Relaxed structures from a DFT study of an O vacancy in a stack of amorphous HfO2 between TaN(001) electrodes

They can include metastable forms and reference structures, such as a clean host or a free molecule. Learned potentials proposed many of the starting structures, and made any amorphous part.

A periodic cell (Hf57N65O113Ta65), relaxed in r2SCAN:
300
Lattice="11.2093 0 0 0 11.2093 0 0.0931 0.4669 27.5963" pbc="T T T"
Ta 7.056 1.6 0.034
Ta 8.606 4.011 0.003
N 10.984 4.524 0.035
Ta 8.233 8.528 0.049
Ta 4.711 3.132 0.14
Ta 6.351 5.627 0.072
N 8.425 6.276 0.063
Ta 10.532 6.934 0.069
N 5.794 8.038 0.141
Ta 1.008 9.316 0.077
Ta 9.784 10.895 0.077
N 0.72 0.252 0.201
Ta 2.993 0.721 0.154
N 9.31 1.944 0.21
Ta 0.351 2.372 0.224
Ta 1.969 4.809 0.164
Ta 3.568 7.522 0.208
Ta 5.386 10.411 0.18
N 7.598 10.637 0.184
N 3.291 9.752 0.256
Ta 1.587 7.204 2.031
Ta 2.325 2.923 2.134
N 8.892 4.211 2.086
Ta 3.973 5.478 2.081
N 7.951 8.328 2.067
Ta 4.987 1.143 2.187
Ta 6.725 3.682 2.168
N 6.194 5.847 2.193
Ta 10.132 8.906 2.203
N 9.667 11.204 2.239
N 2.716 0.796 2.274
Ta 9.163 2.13 2.321
N 0.189 2.325 2.34
N 4.519 3.32 2.315
Ta 8.397 6.248 2.262
N 10.61 6.723 2.25
N 1.207 9.253 2.311
N 5.545 10.176 2.265
Ta 0.595 0.093 2.415
N 7.139 1.468 2.428
N 1.848 5.081 2.428
N 3.693 7.673 2.426
Ta 5.855 8.008 2.446
Ta 7.679 10.472 2.389
Ta 10.96 4.545 2.459
Ta 3.352 9.875 2.454
N 4.186 5.336 4.312
Ta 7.962 8.484 4.298
Ta 2.845 0.559 4.42
N 4.938 1.151 4.426
Ta 0.152 2.59 4.438
N 6.733 3.811 4.372
Ta 8.943 4.145 4.377
Ta 6.25 6.008 4.396
Ta 10.506 6.625 4.431
N 1.509 7.214 4.396
Ta 9.842 10.939 4.44
N 9.262 1.878 4.526
N 2.374 2.879 4.486
Ta 1.039 9.441 4.517
Ta 5.345 10.204 4.455
N 0.696 0.46 4.593
Ta 2.07 5.113 4.616
N 8.388 6.308 4.597
Ta 3.761 7.478 4.589
N 10.142 8.772 4.574
N 7.567 10.648 4.643
Ta 7.075 1.595 4.692
Ta 4.635 3.264 4.653
N 11.11 4.651 4.736
N 5.826 8.136 4.738
N 3.212 9.606 4.674
N 8.012 8.399 6.364
N 2.94 0.834 6.583
N 0.137 2.345 6.63
N 8.778 4.274 6.591
Ta 4.009 5.575 6.63
N 6.255 5.797 6.629
N 0.98 9.177 6.65
Ta 5.07 1.269 6.715
Ta 9.185 2.1 6.712
Ta 6.727 3.609 6.671
N 1.862 4.875 6.693
N 10.631 6.719 6.664
Ta 1.627 7.057 6.709
N 5.363 10.254 6.696
N 9.739 11.055 6.684
Ta 0.803 0.207 6.788
N 7.231 1.289 6.819
N 4.421 3.43 6.757
N 3.689 7.795 6.754
Ta 3.109 9.904 6.819
Ta 2.257 2.794 6.928
Ta 5.932 8.038 6.898
Ta 10.907 4.53 6.99
Ta 8.392 6.41 6.994
Ta 10.024 8.842 6.986
Ta 7.595 10.367 7.04
Ta 2.785 0.737 8.834
Ta 4.696 3.219 8.832
Ta 1.973 5.174 8.82
N 4.124 5.461 8.843
Ta 0.973 9.329 8.845
N 4.951 1.028 8.917
Ta 7.02 1.711 8.893
N 9.274 1.953 8.871
Ta 0.223 2.521 8.877
N 6.786 3.822 8.865
Ta 9.006 4.122 8.939
Ta 6.256 5.983 8.875
Ta 10.548 6.806 8.94
N 1.593 7.252 8.857
Ta 3.93 7.644 8.889
Ta 5.441 10.043 8.92
Ta 9.826 11.024 8.87
N 0.656 0.352 8.998
N 3.191 9.749 9.026
N 2.467 2.953 9.142
N 7.595 10.709 9.188
N 11.127 4.711 9.259
N 8.436 6.276 9.271
Ta 8.002 8.475 9.253
N 10.097 8.899 9.33
N 5.955 8.025 9.666
O 6.846 1.449 10.9
O 2.003 5.167 10.931
O 1.073 9.402 10.922
O 3.033 0.774 10.972
O 0.31 2.542 10.997
O 9.152 4.129 10.988
O 6.371 5.754 11.004
O 3.675 7.705 10.987
O 5.064 10.158 11.033
O 4.628 3.109 11.079
O 10.447 6.818 11.08
O 9.809 11.175 11.091
Hf 7.787 10.813 11.331
Hf 2.425 2.985 11.376
Hf 8.382 5.952 11.501
Hf 3.004 9.763 11.463
Hf 11.141 4.669 11.646
Hf 10.422 9.041 11.615
Hf 5.742 7.659 11.745
Hf 5.019 1.037 11.782
Hf 10.806 1.278 12.545
Hf 2.788 6.382 12.474
Hf 5.355 4.203 12.835
O 4.731 6.152 12.799
O 6.429 11.185 12.826
O 7.521 7.315 12.851
O 3.183 4.26 13.041
O 2.46 8.341 12.954
O 1.784 1.851 13.068
O 7.327 4.283 13.122
O 9.659 5.461 13.119
O 8.915 1.68 13.239
O 8.671 9.981 13.249
O 3.405 10.717 13.249
O 0.981 5.724 13.299
O 4.966 2.204 13.485
O 10.818 3.302 13.462
O 10.671 8.194 13.492
O 5.313 8.579 13.628
Hf 1.552 3.757 14.111
Hf 8.922 3.703 14.151
Hf 7.608 0.479 14.332
Hf 7.287 8.415 14.511
O 0.118 0.811 14.563
Hf 10.801 6.488 14.616
Hf 3.528 8.835 14.589
Hf 10.495 9.943 14.568
Hf 2.374 0.638 14.69
O 5.317 4.324 15.026
O 3.045 6.905 15.024
O 1.647 9.893 15.064
O 7.007 2.062 15.338
O 6.591 10.143 15.349
O 2.797 2.684 15.378
O 4.223 0.439 15.576
O 9.374 5.309 15.584
O 9.075 11.317 15.65
Hf 4.862 2.409 15.696
O 0.777 4.981 15.744
O 9.043 8.679 15.678
O 6.694 7.063 15.769
O 9.42 2.764 16.041
O 0.585 7.581 16.037
Hf 10.845 1.232 16.501
Hf 5.997 5.458 16.539
O 10.928 10.319 16.632
Hf 2.184 6.172 16.717
O 3.599 9.291 16.686
O 1.676 0.868 16.863
Hf 5.457 10.567 17.013
Hf 1.312 9.22 17.078
O 4.137 5.691 17.2
O 5.752 1.393 17.299
O 7.053 3.865 17.285
Hf 10.152 4.49 17.289
Hf 7.8 1.829 17.366
O 0.352 2.996 17.399
Hf 9.06 9.771 17.458
O 7.397 10.905 17.748
O 4.114 3.047 17.886
O 9.593 0.713 18.053
O 2.231 7.608 18.068
Hf 2.097 2.425 18.182
O 5.626 8.855 18.253
O 8.819 5.584 18.44
O 11.26 5.9 18.457
O 10.777 8.717 18.519
O 9.216 3.126 18.633
O 2.26 4.68 18.575
O 8.211 8.289 18.639
O 6.184 5.787 18.735
O 4.333 11.037 18.715
Hf 3.697 8.934 18.894
O 1.897 9.994 18.933
Hf 4.234 5.043 19.235
Hf 4.953 1.615 19.302
O 6.929 2.272 19.325
Hf 7.513 4.29 19.35
Hf 9.726 7.156 19.393
O 0.795 1.589 19.58
O 4.205 7.098 19.611
Hf 6.443 7.703 19.724
Hf 9.997 1.575 19.895
O 3.111 2.194 20.072
Hf 1.273 5.648 20.134
O 10.398 10.798 20.351
Hf 0.776 9.62 20.5
O 5.441 3.931 20.608
O 8.382 0.721 20.766
O 8.005 6.655 20.765
O 1.663 7.646 20.871
O 0.751 3.922 20.969
O 3.186 5.343 21.037
O 10.62 6.005 21.027
O 4.204 9.214 20.956
O 7.072 9.268 20.999
O 5.529 0.839 21.087
O 8.416 3.563 21.064
O 10.224 8.525 21.104
Hf 1.584 1.963 21.508
O 5.619 6.869 21.522
Hf 8.862 10.166 21.656
Hf 7.155 1.895 21.805
O 10.662 2.042 21.817
Hf 3.56 7.401 21.844
O 1.683 10.961 21.758
Hf 10.109 4.184 22.028
Hf 5.589 10.239 22.136
Hf 4.584 4.251 22.55
Hf 7.235 6.889 22.702
O 2.895 3.064 22.776
Hf 10.455 7.312 22.759
O 7.178 11.272 22.885
O 9.164 5.765 23.145
O 8.707 8.447 23.177
O 9.853 11.052 23.189
O 5.844 2.593 23.267
O 6.492 5.059 23.337
O 2.647 8.665 23.313
O 8.689 2.69 23.406
O 3.902 6.022 23.379
O 5.924 8.55 23.448
O 4.234 11.127 23.42
O 11.187 3.765 23.645
O 0.788 6.369 23.627
O 1.212 1.341 23.653
Hf 2.325 10.7 23.806
O 11.216 8.877 23.883
Hf 10.388 1.688 24.041
Hf 7.397 3.759 24.704
Hf 2.272 2.917 24.803
Hf 9.572 9.753 24.821
Hf 5.251 1.212 24.891
O 4.228 3.765 24.867
Hf 1.513 7.874 25.016
Hf 11.088 5.044 25.266
O 3.082 1.171 25.364
Hf 4.206 5.767 25.409
O 7.122 1.887 25.494
Hf 5.84 8.602 25.478
O 9.856 0.486 25.608
O 9.123 4.442 25.568
O 2.021 5.178 25.578
O 6.123 6.555 25.558
O 3.724 7.824 25.61
O 7.841 9.004 25.633
O 1.671 9.882 25.562
O 10.767 6.995 25.66
O 5.513 10.581 25.691
O 0.391 2.845 25.75
N 6.658 4.145 26.688
N 10.35 9.384 26.73
N 5.036 1.651 26.916
N 1.606 7.521 27.337
N 2.623 3.241 27.407
N 4.23 5.775 27.511

A periodic cell (Hf57N65O113Ta65), relaxed in r2SCAN:
300
Lattice="11.2093 0 0 0 11.2093 0 0.0931 0.4669 27.5963" pbc="T T T"
Ta 7.057 1.612 0.045
Ta 8.614 4.014 0.005
N 10.973 4.536 0.037
N 8.42 6.28 0.047
Ta 8.231 8.536 0.042
Ta 6.356 5.635 0.077
Ta 10.523 6.936 0.059
N 5.782 8.047 0.138
Ta 1.014 9.325 0.069
Ta 9.786 10.899 0.066
N 0.717 0.259 0.207
Ta 2.997 0.734 0.153
N 9.305 1.95 0.212
Ta 0.33 2.378 0.22
Ta 4.729 3.135 0.159
Ta 1.957 4.8 0.164
Ta 3.566 7.525 0.2
Ta 5.38 10.427 0.181
N 7.599 10.651 0.18
N 3.286 9.761 0.251
Ta 1.571 7.222 2.001
N 8.89 4.214 2.088
Ta 3.965 5.477 2.094
N 7.928 8.333 2.052
Ta 2.325 2.945 2.15
Ta 6.734 3.686 2.173
N 6.191 5.849 2.201
Ta 8.401 6.261 2.243
N 10.609 6.725 2.247
Ta 10.124 8.914 2.216
N 5.553 10.168 2.249
N 9.668 11.209 2.235
N 2.695 0.808 2.257
Ta 4.966 1.117 2.261
Ta 9.188 2.131 2.345
N 0.199 2.315 2.332
N 4.513 3.321 2.32
N 1.206 9.258 2.321
Ta 0.6 0.09 2.416
N 7.155 1.456 2.429
Ta 10.963 4.55 2.45
N 1.84 5.112 2.416
N 3.674 7.677 2.417
Ta 5.836 8.014 2.45
Ta 3.352 9.882 2.438
Ta 7.688 10.467 2.368
Ta 7.944 8.456 4.282
Ta 2.795 0.543 4.399
Ta 0.18 2.574 4.42
N 6.79 3.873 4.369
Ta 8.956 4.153 4.366
N 4.164 5.316 4.351
Ta 6.236 6.013 4.398
Ta 10.53 6.616 4.434
N 1.51 7.206 4.381
Ta 5.388 10.133 4.422
Ta 9.846 10.939 4.441
N 2.391 2.863 4.496
Ta 1.063 9.429 4.526
N 0.666 0.45 4.609
N 4.91 1.052 4.574
Ta 7.029 1.645 4.646
N 9.257 1.899 4.598
Ta 4.734 3.206 4.581
Ta 2.028 5.061 4.581
N 8.394 6.306 4.584
Ta 3.758 7.492 4.582
N 10.139 8.772 4.556
N 7.575 10.648 4.616
N 11.098 4.623 4.739
N 3.248 9.629 4.68
N 5.843 8.107 4.759
N 7.977 8.396 6.346
N 2.873 0.817 6.583
Ta 6.738 3.586 6.627
N 8.785 4.282 6.567
Ta 3.989 5.543 6.647
N 6.239 5.793 6.617
N 10.642 6.715 6.647
N 0.161 2.351 6.652
N 4.453 3.374 6.705
N 1.848 4.881 6.682
Ta 1.678 7.056 6.683
N 3.758 7.789 6.721
N 0.972 9.149 6.665
N 5.381 10.204 6.706
N 9.735 11.05 6.676
Ta 0.781 0.176 6.795
N 7.172 1.294 6.752
Ta 9.184 2.089 6.81
Ta 3.114 9.887 6.841
Ta 4.993 1.183 6.93
Ta 2.301 2.81 6.907
Ta 10.909 4.543 6.971
Ta 8.391 6.405 6.956
Ta 5.935 8.01 6.985
Ta 9.988 8.826 6.966
Ta 7.611 10.376 6.991
Ta 1.945 5.078 8.831
N 4.096 5.378 8.847
N 1.554 7.204 8.835
Ta 3.795 7.55 8.849
Ta 1.024 9.416 8.842
Ta 2.874 0.701 8.879
Ta 7.019 1.655 8.868
Ta 0.306 2.501 8.868
Ta 4.661 3.155 8.87
N 6.765 3.756 8.856
Ta 8.993 4.113 8.859
Ta 6.215 5.879 8.851
Ta 10.579 6.615 8.875
Ta 5.42 10.025 8.923
Ta 9.853 10.891 8.875
N 0.696 0.383 8.998
N 9.298 1.893 9.021
N 3.204 9.712 9.081
N 7.594 10.639 9.136
N 5.021 0.962 9.216
N 2.473 2.88 9.172
N 8.422 6.208 9.243
Ta 7.988 8.389 9.223
N 10.187 8.73 9.175
N 11.091 4.584 9.279
N 5.883 7.952 9.351
O 7.202 1.477 10.931
O 1.961 5.092 10.945
O 6.321 5.776 10.937
O 3.645 7.64 10.938
O 3.065 0.711 11.029
O 9.103 3.99 11.032
O 10.463 6.726 11.037
O 1.044 9.436 10.956
O 5.143 9.953 11.049
O 0.226 2.546 11.051
O 4.627 3.122 11.092
O 9.752 10.997 11.09
Hf 9.399 1.908 11.234
Hf 7.644 10.46 11.288
Hf 10.371 8.78 11.367
Hf 2.371 2.921 11.476
Hf 8.288 5.913 11.541
Hf 2.995 9.729 11.487
Hf 5.705 7.74 11.62
Hf 5.104 1.078 11.652
Hf 11.146 4.65 11.75
Hf 2.813 6.349 12.456
O 4.761 6.189 12.78
O 7.493 7.368 12.784
O 6.37 11.176 12.766
Hf 5.349 4.228 12.872
O 2.461 8.292 12.937
O 3.181 4.296 13.075
O 7.339 4.447 13.064
O 9.63 5.559 13.108
O 8.717 1.922 13.169
O 2.046 1.958 13.232
O 0.99 5.764 13.315
O 8.602 10.044 13.298
O 3.345 10.644 13.286
O 5.085 2.212 13.444
O 10.68 8.331 13.407
O 10.822 3.473 13.615
O 5.293 8.59 13.559
Hf 7.522 0.602 14.237
Hf 1.551 3.771 14.19
Hf 8.932 3.804 14.192
O 0.151 0.609 14.513
Hf 7.195 8.472 14.458
Hf 10.824 6.563 14.608
Hf 3.513 8.816 14.594
Hf 10.308 9.999 14.566
Hf 2.333 0.601 14.703
O 5.329 4.355 15.027
O 3.034 6.894 15.038
O 1.698 9.825 15.095
O 6.539 10.212 15.302
O 6.979 2.119 15.373
O 4.201 0.511 15.59
O 2.747 2.762 15.622
O 9.395 5.408 15.604
O 9.002 11.442 15.573
Hf 4.848 2.445 15.739
O 6.662 7.114 15.741
O 8.98 8.746 15.668
O 0.752 5.051 15.782
O 9.4 2.831 16.036
O 0.553 7.62 16.044
Hf 10.806 1.242 16.368
Hf 6.001 5.501 16.541
O 10.831 10.288 16.558
Hf 2.18 6.206 16.74
O 3.672 9.31 16.681
O 1.61 0.773 16.857
Hf 5.452 10.595 16.997
Hf 1.277 9.289 17.075
O 4.148 5.737 17.204
O 5.754 1.42 17.311
Hf 7.805 1.859 17.343
O 0.368 2.989 17.296
O 7.068 3.905 17.283
Hf 10.193 4.53 17.273
Hf 9.026 9.78 17.489
O 7.396 10.928 17.743
O 4.173 3.117 17.904
O 9.617 0.725 17.994
O 2.226 7.68 18.041
Hf 2.12 2.418 18.051
O 5.65 8.894 18.273
O 8.845 5.607 18.438
O 0.072 5.937 18.468
O 10.773 8.752 18.523
O 9.253 3.151 18.632
O 2.264 4.712 18.557
O 8.214 8.294 18.648
O 6.194 5.808 18.739
O 4.325 11.072 18.706
Hf 3.706 8.961 18.871
O 1.903 10.026 18.938
Hf 4.24 5.039 19.222
Hf 4.962 1.642 19.304
O 6.95 2.299 19.32
Hf 7.538 4.316 19.34
Hf 9.742 7.173 19.402
O 0.812 1.644 19.52
O 4.201 7.119 19.602
Hf 6.435 7.717 19.729
Hf 10.03 1.575 19.841
O 3.111 2.226 20.014
Hf 1.29 5.658 20.138
O 10.412 10.807 20.328
Hf 0.79 9.63 20.5
O 5.449 3.937 20.614
O 8.404 0.745 20.748
O 8.013 6.671 20.77
O 1.67 7.656 20.87
O 0.769 3.941 20.976
O 3.202 5.355 21.032
O 10.63 6.014 21.031
O 4.223 9.229 20.952
O 7.085 9.279 21.002
O 5.54 0.858 21.084
O 8.403 3.608 21.076
O 10.232 8.54 21.109
Hf 1.602 1.987 21.453
O 5.623 6.873 21.524
Hf 8.869 10.191 21.645
O 1.697 10.981 21.742
Hf 7.173 1.919 21.78
O 10.671 2.055 21.78
Hf 3.572 7.418 21.834
Hf 10.12 4.186 22.019
Hf 5.603 10.257 22.131
Hf 4.602 4.269 22.539
O 2.915 3.071 22.746
Hf 7.248 6.899 22.698
Hf 10.464 7.319 22.761
O 7.205 11.281 22.864
O 9.182 5.768 23.154
O 8.715 8.452 23.181
O 9.873 11.058 23.181
O 5.869 2.607 23.267
O 6.501 5.076 23.349
O 2.652 8.688 23.308
O 8.709 2.699 23.401
O 3.905 6.034 23.379
O 5.929 8.563 23.446
O 4.246 11.147 23.419
O 1.222 1.358 23.629
O 11.209 3.769 23.64
O 0.803 6.382 23.635
Hf 2.334 10.721 23.793
O 11.219 8.887 23.884
Hf 10.403 1.689 24.025
Hf 7.407 3.758 24.699
Hf 2.267 2.937 24.76
Hf 9.573 9.76 24.813
Hf 5.248 1.237 24.888
O 4.229 3.767 24.859
Hf 1.516 7.898 25.013
Hf 11.089 5.052 25.255
O 3.08 1.2 25.361
Hf 4.211 5.77 25.403
O 7.125 1.895 25.502
Hf 5.837 8.617 25.472
O 9.861 0.494 25.6
O 9.129 4.441 25.572
O 2.021 5.139 25.58
O 6.116 6.568 25.571
O 3.722 7.827 25.606
O 7.837 9.018 25.629
O 1.673 9.906 25.555
O 10.761 7.001 25.653
O 5.506 10.598 25.695
O 0.398 2.843 25.752
N 6.66 4.155 26.689
N 10.351 9.389 26.726
N 5.038 1.67 26.915
N 1.605 7.521 27.314
N 2.629 3.245 27.464
N 4.226 5.769 27.515

A periodic cell (Hf57N65O113Ta65, net moment 1 μB), relaxed in r2SCAN:
300
Lattice="11.2093 0 0 0 11.2093 0 0.0931 0.4669 27.5963" pbc="T T T"
Ta 7.06 1.608 0.035
Ta 8.61 4.014 0.003
N 10.984 4.528 0.034
Ta 8.232 8.534 0.043
Ta 4.719 3.135 0.142
Ta 6.356 5.633 0.072
N 8.427 6.278 0.055
Ta 10.529 6.936 0.062
N 5.794 8.047 0.14
Ta 1.01 9.32 0.072
Ta 9.788 10.897 0.068
N 0.717 0.256 0.209
Ta 2.998 0.726 0.15
N 9.312 1.946 0.21
Ta 0.348 2.377 0.222
Ta 1.97 4.807 0.159
Ta 3.571 7.525 0.202
Ta 5.386 10.422 0.176
N 7.603 10.647 0.181
N 3.29 9.759 0.253
Ta 1.588 7.217 2.016
Ta 2.329 2.933 2.134
N 8.888 4.212 2.091
Ta 3.975 5.481 2.08
N 7.944 8.335 2.059
Ta 4.98 1.138 2.209
Ta 6.728 3.686 2.164
N 6.202 5.854 2.2
N 10.62 6.723 2.237
Ta 10.13 8.911 2.199
N 9.671 11.195 2.241
N 2.715 0.803 2.265
Ta 9.174 2.128 2.327
N 0.196 2.323 2.338
N 4.52 3.321 2.313
Ta 8.409 6.261 2.256
N 1.204 9.258 2.313
N 5.544 10.178 2.252
Ta 0.607 0.098 2.427
N 7.143 1.47 2.432
N 1.846 5.095 2.415
N 3.69 7.676 2.425
Ta 5.846 8.018 2.445
Ta 3.35 9.876 2.445
Ta 7.674 10.472 2.381
Ta 10.962 4.544 2.451
N 4.181 5.324 4.313
Ta 7.953 8.475 4.292
Ta 2.817 0.546 4.405
Ta 0.165 2.595 4.432
N 6.757 3.84 4.362
Ta 8.95 4.143 4.38
Ta 6.238 6.01 4.406
Ta 10.506 6.634 4.417
N 1.514 7.218 4.391
Ta 5.377 10.178 4.438
Ta 9.855 10.943 4.444
N 4.917 1.111 4.487
N 9.26 1.877 4.528
N 2.38 2.879 4.485
N 10.138 8.78 4.544
Ta 1.054 9.439 4.524
N 0.682 0.463 4.619
Ta 4.683 3.244 4.625
Ta 2.061 5.103 4.596
N 8.384 6.306 4.596
Ta 3.764 7.481 4.588
N 7.577 10.65 4.631
Ta 7.052 1.61 4.681
N 11.111 4.657 4.729
N 5.826 8.126 4.749
N 3.235 9.618 4.683
N 7.991 8.409 6.354
N 2.916 0.818 6.587
N 0.139 2.371 6.638
N 8.8 4.282 6.597
Ta 4.006 5.575 6.619
N 6.255 5.792 6.627
N 10.624 6.743 6.644
Ta 9.167 2.091 6.713
N 4.446 3.431 6.719
Ta 6.752 3.608 6.653
N 1.872 4.88 6.677
Ta 1.634 7.061 6.706
N 0.967 9.182 6.67
N 5.376 10.243 6.704
N 9.729 11.049 6.699
Ta 0.793 0.22 6.81
Ta 5.038 1.251 6.798
N 7.208 1.271 6.8
N 3.694 7.791 6.759
Ta 3.127 9.893 6.841
Ta 2.289 2.798 6.91
Ta 5.932 8.04 6.915
Ta 10.92 4.565 6.969
Ta 8.384 6.418 6.986
Ta 9.982 8.851 7.004
Ta 7.596 10.373 7.062
Ta 4.7 3.191 8.823
N 6.793 3.81 8.849
Ta 1.976 5.148 8.812
N 4.114 5.444 8.827
N 1.585 7.251 8.831
Ta 1.03 9.44 8.85
Ta 2.843 0.729 8.864
Ta 7.034 1.704 8.886
N 9.3 1.963 8.858
Ta 0.26 2.5 8.855
Ta 9.017 4.14 8.927
Ta 6.239 5.966 8.862
Ta 10.572 6.635 8.874
Ta 3.919 7.622 8.896
Ta 5.444 10.02 8.948
Ta 9.894 11 8.888
N 0.718 0.407 9.041
N 4.99 0.989 9.032
N 3.214 9.737 9.06
N 2.492 2.93 9.153
N 10.198 8.783 9.2
N 7.644 10.703 9.194
N 11.152 4.604 9.26
N 8.424 6.262 9.281
Ta 8.027 8.45 9.274
N 5.977 8.007 9.672
O 6.927 1.457 10.905
O 2.003 5.137 10.943
O 3.049 0.768 11.004
O 0.336 2.564 10.991
O 9.156 4.099 10.982
O 6.304 5.735 10.996
O 10.516 6.71 11.039
O 3.646 7.666 10.992
O 1.026 9.453 10.979
O 4.635 3.102 11.076
O 5.024 10.083 11.068
O 9.957 11.157 11.203
Hf 7.918 10.846 11.327
Hf 2.44 2.97 11.412
Hf 10.379 8.722 11.359
Hf 8.282 5.864 11.516
Hf 2.983 9.742 11.488
Hf 11.14 4.656 11.647
Hf 5.079 1.003 11.711
Hf 5.683 7.67 11.741
Hf 10.751 1.428 12.512
Hf 2.77 6.346 12.506
Hf 5.314 4.186 12.816
O 4.713 6.149 12.823
O 7.489 7.359 12.822
O 6.481 11.106 12.758
O 2.428 8.301 12.961
O 1.718 1.832 13.086
O 3.174 4.209 13.079
O 7.308 4.359 13.061
O 9.621 5.483 13.107
O 8.846 1.73 13.196
O 0.96 5.68 13.313
O 8.714 10.039 13.336
O 3.329 10.678 13.275
O 10.74 3.322 13.424
O 10.654 8.193 13.406
O 5.042 2.156 13.45
O 5.275 8.588 13.643
O 11.188 0.409 14.234
Hf 1.491 3.681 14.177
Hf 8.843 3.738 14.162
Hf 7.555 0.52 14.316
Hf 7.184 8.436 14.497
Hf 10.799 6.455 14.6
Hf 3.473 8.844 14.612
Hf 10.32 9.755 14.647
Hf 2.355 0.657 14.742
O 5.34 4.332 15.007
O 2.982 6.901 15.043
O 1.69 9.874 15.13
O 7.053 2.163 15.298
O 6.567 10.196 15.343
O 2.877 2.706 15.392
O 4.224 0.451 15.574
O 9.353 5.321 15.575
Hf 4.888 2.418 15.684
O 8.995 11.416 15.679
O 0.732 4.987 15.774
O 6.657 7.076 15.758
O 8.93 8.723 15.755
O 9.432 2.805 16.017
O 0.471 7.638 15.998
Hf 10.841 1.263 16.286
Hf 5.982 5.46 16.535
O 10.868 10.319 16.566
Hf 2.166 6.163 16.738
O 3.654 9.284 16.703
O 1.632 0.822 16.827
Hf 5.455 10.582 17.024
Hf 1.269 9.251 17.094
O 4.118 5.687 17.19
O 5.79 1.409 17.267
Hf 7.84 1.846 17.341
O 7.064 3.884 17.276
Hf 10.171 4.497 17.286
O 0.334 2.972 17.447
Hf 9.054 9.838 17.545
O 7.398 10.935 17.813
O 4.123 3.054 17.883
O 9.662 0.763 17.999
O 2.21 7.635 18.028
Hf 2.086 2.391 18.163
O 5.644 8.885 18.279
O 8.835 5.604 18.431
O 0.07 5.923 18.447
O 10.784 8.742 18.512
O 9.211 3.145 18.631
O 2.257 4.68 18.57
O 6.176 5.797 18.724
O 8.223 8.319 18.674
O 4.315 11.073 18.697
Hf 3.697 8.938 18.875
O 1.901 10.004 18.935
Hf 4.229 5.032 19.232
Hf 4.963 1.64 19.288
O 6.934 2.295 19.32
Hf 7.519 4.311 19.343
Hf 9.736 7.168 19.394
O 0.852 1.537 19.592
O 4.189 7.1 19.593
Hf 6.441 7.71 19.73
Hf 10.053 1.578 19.842
O 3.128 2.233 20.068
Hf 1.277 5.647 20.134
O 10.388 10.785 20.299
Hf 0.785 9.633 20.512
O 5.447 3.943 20.607
O 8.423 0.761 20.745
O 8.006 6.658 20.76
O 0.748 3.916 20.947
O 1.668 7.656 20.857
O 4.217 9.219 20.944
O 3.186 5.348 21.034
O 10.624 6.007 21.022
O 7.079 9.273 21.002
O 5.535 0.849 21.073
O 8.396 3.608 21.071
O 10.234 8.535 21.106
Hf 1.601 1.976 21.51
O 5.618 6.876 21.516
Hf 8.86 10.192 21.643
Hf 7.166 1.915 21.768
O 10.675 2.044 21.798
Hf 3.562 7.411 21.839
O 1.688 10.967 21.765
Hf 10.107 4.182 22.022
Hf 5.595 10.252 22.127
Hf 4.598 4.259 22.547
Hf 7.241 6.899 22.698
O 2.907 3.077 22.779
Hf 10.459 7.317 22.759
O 7.205 11.276 22.845
O 9.17 5.769 23.144
O 8.711 8.451 23.175
O 9.872 11.054 23.176
O 5.864 2.602 23.257
O 6.496 5.073 23.341
O 2.654 8.677 23.307
O 8.707 2.702 23.395
O 3.907 6.028 23.375
O 5.926 8.56 23.443
O 4.245 11.143 23.415
O 1.224 1.352 23.648
O 11.199 3.77 23.636
O 0.798 6.377 23.623
Hf 2.337 10.712 23.81
O 11.22 8.88 23.883
Hf 10.398 1.69 24.028
Hf 7.406 3.761 24.696
Hf 2.277 2.929 24.802
Hf 9.575 9.757 24.813
Hf 5.254 1.231 24.887
O 4.243 3.765 24.87
Hf 1.516 7.882 25.014
Hf 11.091 5.046 25.258
O 3.085 1.178 25.364
Hf 4.215 5.772 25.404
O 7.129 1.893 25.49
Hf 5.84 8.613 25.473
O 9.861 0.49 25.598
O 9.128 4.444 25.567
O 2.026 5.163 25.571
O 6.126 6.566 25.561
O 3.725 7.827 25.604
O 7.841 9.013 25.627
O 1.674 9.891 25.559
O 0.394 2.847 25.747
O 10.769 6.996 25.653
O 5.515 10.594 25.686
N 6.665 4.151 26.685
N 10.35 9.387 26.724
N 5.041 1.663 26.911
N 1.607 7.521 27.326
N 2.628 3.243 27.414
N 4.234 5.776 27.509
